Relaxed structures from a DFT study of the ligand transfer F* + SiHCl(CH3)2 → Cl* + SiHF(CH3)2, which hands Cl to a top Zn atom (originally bonded to 5 F) on ZnF2(110)

They can include metastable forms and reference structures, such as a clean host or a free molecule. Learned potentials proposed many of the starting structures, and made any amorphous part.

A slab (C2ClF96H7SiZn48), relaxed in r2SCAN+rVV10 with the first 40 atoms held:
155
Lattice="13.2354 0 0 6.6177 12.4841 0 0 0 27.5" pbc="T T F"
F 0.038 0 6
F 6.654 0 6
F 6.655 3.121 6
F 13.273 3.121 6
F 6.655 6.242 6
F 13.272 6.242 6
F 6.656 9.364 6
F 13.272 9.363 6
F 4.474 1.561 6.997
F 11.092 1.561 6.997
F 4.474 4.682 6.997
F 11.091 4.682 6.997
F 4.474 7.803 6.997
F 11.091 7.803 6.997
F 11.091 10.924 6.997
F 17.709 10.924 6.997
Zn 6.56 1.561 7.133
Zn 13.178 1.561 7.133
Zn 6.56 4.682 7.133
Zn 13.178 4.682 7.133
Zn 6.56 7.803 7.133
Zn 13.178 7.803 7.133
Zn 6.56 10.924 7.133
Zn 13.178 10.924 7.133
F 2.024 1.561 7.246
F 8.642 1.561 7.245
F 8.642 4.682 7.246
F 15.259 4.682 7.246
F 8.642 7.803 7.246
F 15.259 7.803 7.245
F 8.642 10.924 7.246
F 15.259 10.924 7.246
Zn 3.267 0 7.311
Zn 9.885 0 7.311
Zn 3.267 3.121 7.311
Zn 9.884 3.121 7.311
Zn 9.884 6.242 7.311
Zn 16.502 6.242 7.311
Zn 9.884 9.363 7.311
Zn 16.502 9.363 7.311
F 6.462 -0.001 8.559
F 13.081 0.001 8.559
F 6.464 3.121 8.561
F 13.08 3.122 8.56
F 6.466 6.245 8.561
F 13.081 6.244 8.56
F 6.465 9.362 8.56
F 13.081 9.363 8.558
F 10.023 0 9.262
F 3.404 3.122 9.263
F 10.022 3.134 9.264
F 3.401 6.242 9.265
F 10.012 6.256 9.278
F 10.016 9.342 9.273
F 16.638 9.364 9.265
F 10.025 12.479 9.261
F 1.321 1.564 10.44
F 7.939 1.558 10.438
F 14.56 4.679 10.439
F 14.56 7.803 10.444
F 7.935 10.925 10.444
F 14.561 10.925 10.438
Zn 3.309 1.564 10.547
Zn 9.928 1.56 10.542
F 7.934 4.68 10.453
F 7.935 7.803 10.483
Zn 9.928 10.915 10.549
Zn 0.002 0.002 10.561
Zn 6.619 0.001 10.56
Zn 6.617 3.119 10.563
Zn 13.233 3.121 10.563
Zn 3.308 4.683 10.558
Zn 9.925 4.694 10.575
Zn 6.614 6.24 10.557
Zn 13.234 6.24 10.556
Zn 9.927 7.795 10.624
Zn 16.544 7.803 10.555
Zn 6.615 9.366 10.556
Zn 13.235 9.365 10.553
Zn 16.545 10.924 10.556
F 5.296 1.558 10.677
F 11.915 1.559 10.676
F 5.291 4.676 10.666
F 11.918 4.68 10.678
F 5.293 7.805 10.668
F 11.921 7.804 10.688
F 11.92 10.926 10.678
F 18.529 10.931 10.669
F 3.205 0.011 11.832
F 9.832 3.1 11.835
F 3.221 3.125 11.856
F 9.841 6.216 11.894
F 16.463 6.246 11.859
F 9.839 9.396 11.866
F 16.463 9.363 11.857
F 16.455 12.481 11.854
F 0.144 0.006 12.568
F 6.787 0.008 12.565
F 6.746 3.109 12.568
F 13.395 3.112 12.568
F 6.698 6.225 12.559
F 13.433 6.223 12.553
F 6.702 9.387 12.562
F 13.434 9.381 12.555
F 11.252 7.798 13.699
Zn 3.349 0.018 13.775
Zn 3.356 3.132 13.805
Zn 9.975 3.102 13.78
F 11.229 4.639 13.847
Zn 3.345 6.246 13.807
Zn 10.003 9.371 13.836
Zn 16.59 9.362 13.803
F 11.233 10.969 13.829
Zn 16.586 12.474 13.803
F 11.218 1.544 13.895
F 4.597 1.571 13.892
F 4.595 4.693 13.925
Zn 9.98 6.238 13.896
F 4.593 7.803 13.929
Zn 6.679 7.802 13.946
F 8.726 7.826 13.929
Zn 13.288 7.802 13.93
F 17.832 10.919 13.923
Zn 6.679 1.561 13.994
Zn 13.297 1.562 13.995
F 8.746 4.63 14.049
Zn 6.683 4.682 13.997
Zn 13.287 4.682 13.992
Zn 6.687 10.926 13.986
Zn 13.293 10.928 13.976
F 8.763 1.545 14.128
F 2.146 1.575 14.125
F 15.376 4.687 14.131
F 15.372 7.811 14.127
F 15.375 10.914 14.139
F 8.763 10.957 14.1
F 6.591 3.12 15.14
F 13.218 3.122 15.14
F 6.65 6.26 15.13
F 13.2 6.265 15.118
F 6.639 9.353 15.135
F 13.148 9.351 15.115
F 13.209 12.479 15.136
F 19.838 12.481 15.139
H 10.238 9.186 15.702
Cl 10.082 6.363 16.378
Si 10.138 8.387 16.976
H 7.709 8.625 17.087
H 12.549 8.34 17.313
C 8.534 8.774 17.786
C 11.693 8.623 17.928
H 8.522 9.82 18.103
H 11.807 9.673 18.205
H 8.381 8.143 18.663
H 11.684 8.019 18.837

A slab (C2ClF96H7SiZn48), relaxed in r2SCAN+rVV10 with the first 40 atoms held:
155
Lattice="13.2354 0 0 6.6177 12.4841 0 0 0 27.5" pbc="T T F"
F 0.038 0 6
F 6.654 0 6
F 6.655 3.121 6
F 13.273 3.121 6
F 6.655 6.242 6
F 13.272 6.242 6
F 6.656 9.364 6
F 13.272 9.363 6
F 4.474 1.561 6.997
F 11.092 1.561 6.997
F 4.474 4.682 6.997
F 11.091 4.682 6.997
F 4.474 7.803 6.997
F 11.091 7.803 6.997
F 11.091 10.924 6.997
F 17.709 10.924 6.997
Zn 6.56 1.561 7.133
Zn 13.178 1.561 7.133
Zn 6.56 4.682 7.133
Zn 13.178 4.682 7.133
Zn 6.56 7.803 7.133
Zn 13.178 7.803 7.133
Zn 6.56 10.924 7.133
Zn 13.178 10.924 7.133
F 2.024 1.561 7.246
F 8.642 1.561 7.245
F 8.642 4.682 7.246
F 15.259 4.682 7.246
F 8.642 7.803 7.246
F 15.259 7.803 7.245
F 8.642 10.924 7.246
F 15.259 10.924 7.246
Zn 3.267 0 7.311
Zn 9.885 0 7.311
Zn 3.267 3.121 7.311
Zn 9.884 3.121 7.311
Zn 9.884 6.242 7.311
Zn 16.502 6.242 7.311
Zn 9.884 9.363 7.311
Zn 16.502 9.363 7.311
F 6.464 -0.001 8.56
F 13.082 0.001 8.56
F 6.461 3.12 8.559
F 13.078 3.123 8.559
F 6.464 6.244 8.559
F 13.081 6.244 8.558
F 6.463 9.363 8.56
F 13.08 9.362 8.558
F 10.023 0 9.264
F 3.408 3.123 9.262
F 10.028 3.122 9.261
F 3.403 6.241 9.265
F 10.022 6.262 9.269
F 10.019 9.356 9.278
F 16.639 9.363 9.265
F 10.025 12.472 9.264
F 1.322 1.566 10.433
F 7.942 1.561 10.436
F 7.936 4.679 10.437
F 14.561 4.68 10.437
F 14.56 7.802 10.442
F 14.562 10.924 10.437
Zn 3.311 1.562 10.542
Zn 9.928 4.686 10.543
F 7.939 7.805 10.471
F 7.94 10.922 10.451
Zn 0.006 0.001 10.562
Zn 6.621 0.002 10.56
Zn 9.929 1.557 10.555
Zn 6.619 3.12 10.56
Zn 13.236 3.12 10.56
Zn 3.311 4.683 10.558
Zn 6.619 6.241 10.557
Zn 13.237 6.24 10.552
Zn 9.928 7.814 10.61
Zn 16.546 7.802 10.555
Zn 6.615 9.365 10.559
Zn 13.235 9.365 10.552
Zn 9.929 10.913 10.582
Zn 16.546 10.923 10.558
F 5.299 1.56 10.677
F 11.916 1.56 10.679
F 5.294 4.678 10.672
F 11.919 4.682 10.679
F 5.294 7.8 10.668
F 11.923 7.801 10.692
F 11.922 10.926 10.682
F 18.53 10.931 10.669
F 3.205 0.021 11.836
F 9.833 3.116 11.84
F 9.828 6.214 11.849
F 3.22 3.125 11.854
F 16.457 6.244 11.858
F 9.854 9.38 11.901
F 16.463 9.36 11.858
F 16.45 12.48 11.857
F 0.147 0.011 12.564
F 6.797 0.012 12.562
F 6.764 3.115 12.564
F 13.397 3.119 12.565
F 6.722 6.224 12.559
F 13.433 6.222 12.556
F 6.714 9.375 12.557
F 13.43 9.373 12.551
F 11.243 7.761 13.746
Zn 3.348 0.02 13.783
Zn 3.36 3.132 13.804
Zn 9.978 3.105 13.787
Zn 3.345 6.246 13.807
Zn 9.968 6.226 13.812
Zn 16.6 9.361 13.807
F 11.238 10.979 13.809
Zn 16.585 12.475 13.808
F 4.601 1.573 13.885
F 11.217 1.55 13.88
F 4.597 4.693 13.912
F 11.225 4.66 13.863
F 4.595 7.794 13.923
Zn 13.293 7.799 13.926
Zn 10.008 9.371 13.897
F 17.831 10.923 13.905
Zn 6.68 1.559 13.995
Zn 13.297 1.563 13.993
Zn 6.681 4.679 13.985
Zn 13.295 4.681 13.984
Zn 6.683 7.804 13.966
F 8.741 7.792 13.966
Zn 6.69 10.928 13.991
Zn 13.292 10.928 13.972
F 2.146 1.582 14.127
F 8.766 1.55 14.131
F 8.762 4.647 14.094
F 15.378 4.69 14.137
F 15.372 7.809 14.128
F 15.376 10.909 14.136
F 8.758 10.964 14.077
F 13.204 0.005 15.132
F 6.588 3.122 15.131
F 13.203 3.129 15.133
F 6.677 6.247 15.129
F 13.173 6.26 15.122
F 13.141 9.347 15.101
F 6.621 9.358 15.119
F 13.217 12.477 15.133
H 10.222 9.318 15.719
H 10.993 6.38 15.987
H 9.156 6.48 16.067
C 10.11 6.69 16.563
Si 10.247 8.49 17
H 12.651 8.599 17.367
H 10.117 6.084 17.474
C 11.775 8.935 17.924
Cl 8.562 9.095 17.983
H 11.851 10.014 18.062
H 11.764 8.459 18.907

A slab (C2ClF96H7SiZn48), relaxed in r2SCAN+rVV10 with the first 40 atoms held:
155
Lattice="13.2354 0 0 6.6177 12.4841 0 0 0 27.5" pbc="T T F"
F 0.038 0 6
F 6.654 0 6
F 6.655 3.121 6
F 13.273 3.121 6
F 6.655 6.242 6
F 13.272 6.242 6
F 6.656 9.364 6
F 13.272 9.363 6
F 4.474 1.561 6.997
F 11.092 1.561 6.997
F 4.474 4.682 6.997
F 11.091 4.682 6.997
F 4.474 7.803 6.997
F 11.091 7.803 6.997
F 11.091 10.924 6.997
F 17.709 10.924 6.997
Zn 6.56 1.561 7.133
Zn 13.178 1.561 7.133
Zn 6.56 4.682 7.133
Zn 13.178 4.682 7.133
Zn 6.56 7.803 7.133
Zn 13.178 7.803 7.133
Zn 6.56 10.924 7.133
Zn 13.178 10.924 7.133
F 2.024 1.561 7.246
F 8.642 1.561 7.245
F 8.642 4.682 7.246
F 15.259 4.682 7.246
F 8.642 7.803 7.246
F 15.259 7.803 7.245
F 8.642 10.924 7.246
F 15.259 10.924 7.246
Zn 3.267 0 7.311
Zn 9.885 0 7.311
Zn 3.267 3.121 7.311
Zn 9.884 3.121 7.311
Zn 9.884 6.242 7.311
Zn 16.502 6.242 7.311
Zn 9.884 9.363 7.311
Zn 16.502 9.363 7.311
F 13.081 0 8.559
F 6.465 3.122 8.56
F 13.083 3.122 8.559
F 6.466 6.243 8.561
F 13.081 6.243 8.56
F 6.465 9.362 8.56
F 13.082 9.362 8.558
F 13.08 12.482 8.557
F 3.404 3.123 9.263
F 10.022 3.14 9.264
F 3.403 6.242 9.265
F 10.013 6.247 9.28
F 10.019 9.341 9.27
F 16.638 9.365 9.264
F 10.027 12.48 9.26
F 16.643 12.48 9.261
F 1.323 1.562 10.437
F 7.939 1.556 10.43
F 14.561 4.681 10.442
F 14.561 7.803 10.442
F 7.937 10.923 10.443
F 14.561 10.923 10.441
Zn 3.311 1.565 10.548
Zn 9.93 1.56 10.532
F 7.938 4.684 10.465
F 7.937 7.8 10.477
Zn 9.93 10.916 10.544
Zn 0.004 0 10.56
Zn 6.62 0.001 10.556
Zn 6.621 3.119 10.56
Zn 13.236 3.12 10.561
Zn 3.31 4.684 10.559
Zn 9.928 4.698 10.596
Zn 6.614 6.241 10.56
Zn 13.234 6.24 10.558
Zn 9.927 7.788 10.613
Zn 16.545 7.803 10.555
Zn 6.618 9.364 10.559
Zn 13.236 9.363 10.553
Zn 16.547 10.922 10.558
F 5.297 1.557 10.671
F 11.918 1.559 10.673
F 5.293 4.676 10.666
F 11.921 4.679 10.682
F 5.293 7.807 10.666
F 11.921 7.804 10.69
F 11.921 10.925 10.677
F 18.531 10.927 10.672
F 3.208 0.009 11.831
F 9.83 3.091 11.829
F 16.458 12.482 11.85
F 3.221 3.125 11.854
F 9.862 6.233 11.914
F 16.465 6.247 11.86
F 9.836 9.387 11.852
F 16.462 9.361 11.86
F 0.145 0.001 12.565
F 6.789 0.007 12.559
F 6.742 3.102 12.562
F 13.408 3.109 12.564
F 6.7 6.236 12.56
F 13.42 6.238 12.557
F 6.716 9.38 12.565
F 13.423 9.371 12.557
Zn 3.36 0.022 13.775
Zn 3.353 3.134 13.804
Zn 9.979 3.096 13.775
F 11.236 4.629 13.802
Zn 3.352 6.246 13.809
F 11.235 7.831 13.815
Zn 9.966 9.383 13.813
Zn 16.587 9.359 13.808
F 11.23 10.957 13.815
Zn 16.593 12.472 13.798
F 11.222 1.541 13.888
F 4.6 1.574 13.885
F 4.594 4.688 13.919
Zn 9.995 6.233 13.929
F 4.595 7.807 13.939
F 17.834 10.914 13.924
Zn 6.682 1.561 13.993
Zn 13.301 1.56 13.993
F 8.742 4.62 14.006
Zn 6.684 4.677 13.985
Zn 13.285 4.677 13.983
Zn 6.684 7.8 13.971
F 8.738 7.826 13.974
Zn 13.29 7.803 13.95
Zn 6.684 10.925 13.988
Zn 13.297 10.93 13.962
F 8.765 1.539 14.126
F 2.149 1.575 14.126
F 15.374 4.693 14.128
F 15.372 7.804 14.129
F 15.377 10.915 14.126
F 8.764 10.966 14.094
F 6.596 3.119 15.136
F 13.214 3.12 15.134
F 6.64 6.244 15.128
F 13.174 6.253 15.115
F 6.676 9.359 15.139
F 13.174 9.365 15.12
F 13.196 12.475 15.128
F 19.842 12.481 15.137
H 11.004 9.455 15.794
H 9.217 9.142 16.131
Cl 9.988 6.04 16.389
C 10.227 9.248 16.54
H 10.213 10.113 17.207
H 12.197 7.541 17.492
Si 10.734 7.713 17.462
C 9.947 7.574 19.129
H 8.864 7.688 19.06
H 10.165 6.609 19.588
H 10.335 8.357 19.784

A slab (ClF95Zn48), relaxed in r2SCAN+rVV10 with the first 40 atoms held:
144
Lattice="13.2354 0 0 6.6177 12.4841 0 0 0 27.5" pbc="T T F"
F 0.038 0 6
F 6.654 0 6
F 6.655 3.121 6
F 13.273 3.121 6
F 6.655 6.242 6
F 13.272 6.242 6
F 6.656 9.364 6
F 13.272 9.363 6
F 4.474 1.561 6.997
F 11.092 1.561 6.997
F 4.474 4.682 6.997
F 11.091 4.682 6.997
F 4.474 7.803 6.997
F 11.091 7.803 6.997
F 11.091 10.924 6.997
F 17.709 10.924 6.997
Zn 6.56 1.561 7.133
Zn 13.178 1.561 7.133
Zn 6.56 4.682 7.133
Zn 13.178 4.682 7.133
Zn 6.56 7.803 7.133
Zn 13.178 7.803 7.133
Zn 6.56 10.924 7.133
Zn 13.178 10.924 7.133
F 2.024 1.561 7.246
F 8.642 1.561 7.245
F 8.642 4.682 7.246
F 15.259 4.682 7.246
F 8.642 7.803 7.246
F 15.259 7.803 7.245
F 8.642 10.924 7.246
F 15.259 10.924 7.246
Zn 3.267 0 7.311
Zn 9.885 0 7.311
Zn 3.267 3.121 7.311
Zn 9.884 3.121 7.311
Zn 9.884 6.242 7.311
Zn 16.502 6.242 7.311
Zn 9.884 9.363 7.311
Zn 16.502 9.363 7.311
F 6.507 0.007 8.556
F 6.48 3.13 8.561
F 13.104 3.121 8.559
F 6.488 6.242 8.568
F 13.116 6.242 8.558
F 6.48 9.355 8.561
F 13.104 9.364 8.559
F 19.743 12.478 8.556
F 3.311 0.016 9.264
F 3.332 3.13 9.273
F 9.922 3.142 9.266
F 3.323 6.242 9.273
F 9.905 6.242 9.284
F 9.923 9.343 9.266
F 16.568 9.354 9.272
F 16.546 12.469 9.264
Zn 9.9 1.548 10.53
F 1.286 1.583 10.547
F 7.905 1.574 10.543
F 14.513 4.681 10.549
F 14.513 7.803 10.549
F 7.906 10.911 10.543
Zn 9.9 10.936 10.53
F 14.521 10.902 10.547
Zn 6.593 0.002 10.563
F 5.252 1.543 10.571
F 11.891 1.537 10.559
Zn 3.27 1.574 10.574
Zn 6.552 3.115 10.556
Zn 13.166 3.125 10.568
Zn 3.261 4.687 10.571
F 5.251 4.696 10.612
F 7.882 4.684 10.592
Zn 9.88 4.692 10.612
F 11.874 4.694 10.576
Zn 6.564 6.242 10.578
Zn 13.182 6.242 10.571
F 5.251 7.789 10.612
F 7.883 7.801 10.592
Zn 9.88 7.792 10.612
F 11.874 7.791 10.575
Zn 16.496 7.798 10.571
Zn 6.552 9.369 10.557
Zn 13.167 9.36 10.568
F 11.891 10.947 10.559
Zn 16.506 10.91 10.574
F 18.488 10.941 10.573
Zn 19.828 12.483 10.563
F 10.025 3.069 11.817
F 10.025 9.416 11.817
F 3.25 0.009 11.856
F 3.28 3.136 11.881
F 9.923 6.243 11.91
F 16.482 6.242 11.883
F 16.514 9.348 11.881
F 16.484 12.475 11.856
F 13.219 0.015 12.571
F 6.436 3.058 12.555
F 13.135 3.152 12.582
F 6.47 6.242 12.649
F 13.166 6.243 12.594
F 13.135 9.334 12.582
F 6.437 9.426 12.554
F 13.218 12.469 12.572
F 8.588 4.489 13.497
F 8.588 7.996 13.498
Zn 3.229 0.019 13.813
Zn 3.311 3.144 13.839
Zn 9.962 3.096 13.772
Zn 16.444 6.242 13.838
Zn 16.547 9.341 13.838
Zn 9.963 9.389 13.772
Zn 16.465 12.465 13.813
Zn 6.605 4.618 13.935
Zn 9.563 6.242 13.903
Zn 6.605 7.867 13.935
Zn 6.581 1.531 14.003
F 11.124 1.51 14.018
F 2.032 1.604 13.999
F 8.664 1.564 13.983
Zn 13.198 1.576 14.005
Zn 13.106 4.699 14.022
F 15.27 4.658 14.026
Zn 13.108 7.786 14.022
F 15.272 7.826 14.026
F 8.663 10.92 13.981
Zn 13.198 10.909 14.006
F 15.269 10.881 14
Zn 6.581 10.954 14.002
F 11.124 10.975 14.023
F 4.487 1.555 14.064
F 4.529 4.737 14.109
F 4.53 7.747 14.109
F 17.724 10.929 14.059
F 10.972 4.746 14.174
F 10.972 7.739 14.174
F 0.017 0.017 15.149
F 6.579 3.109 15.13
F 13.112 3.136 15.142
F 13.117 9.349 15.143
F 6.579 9.377 15.13
F 13.252 12.468 15.149
F 13.24 6.243 15.161
Cl 7.508 6.242 15.488
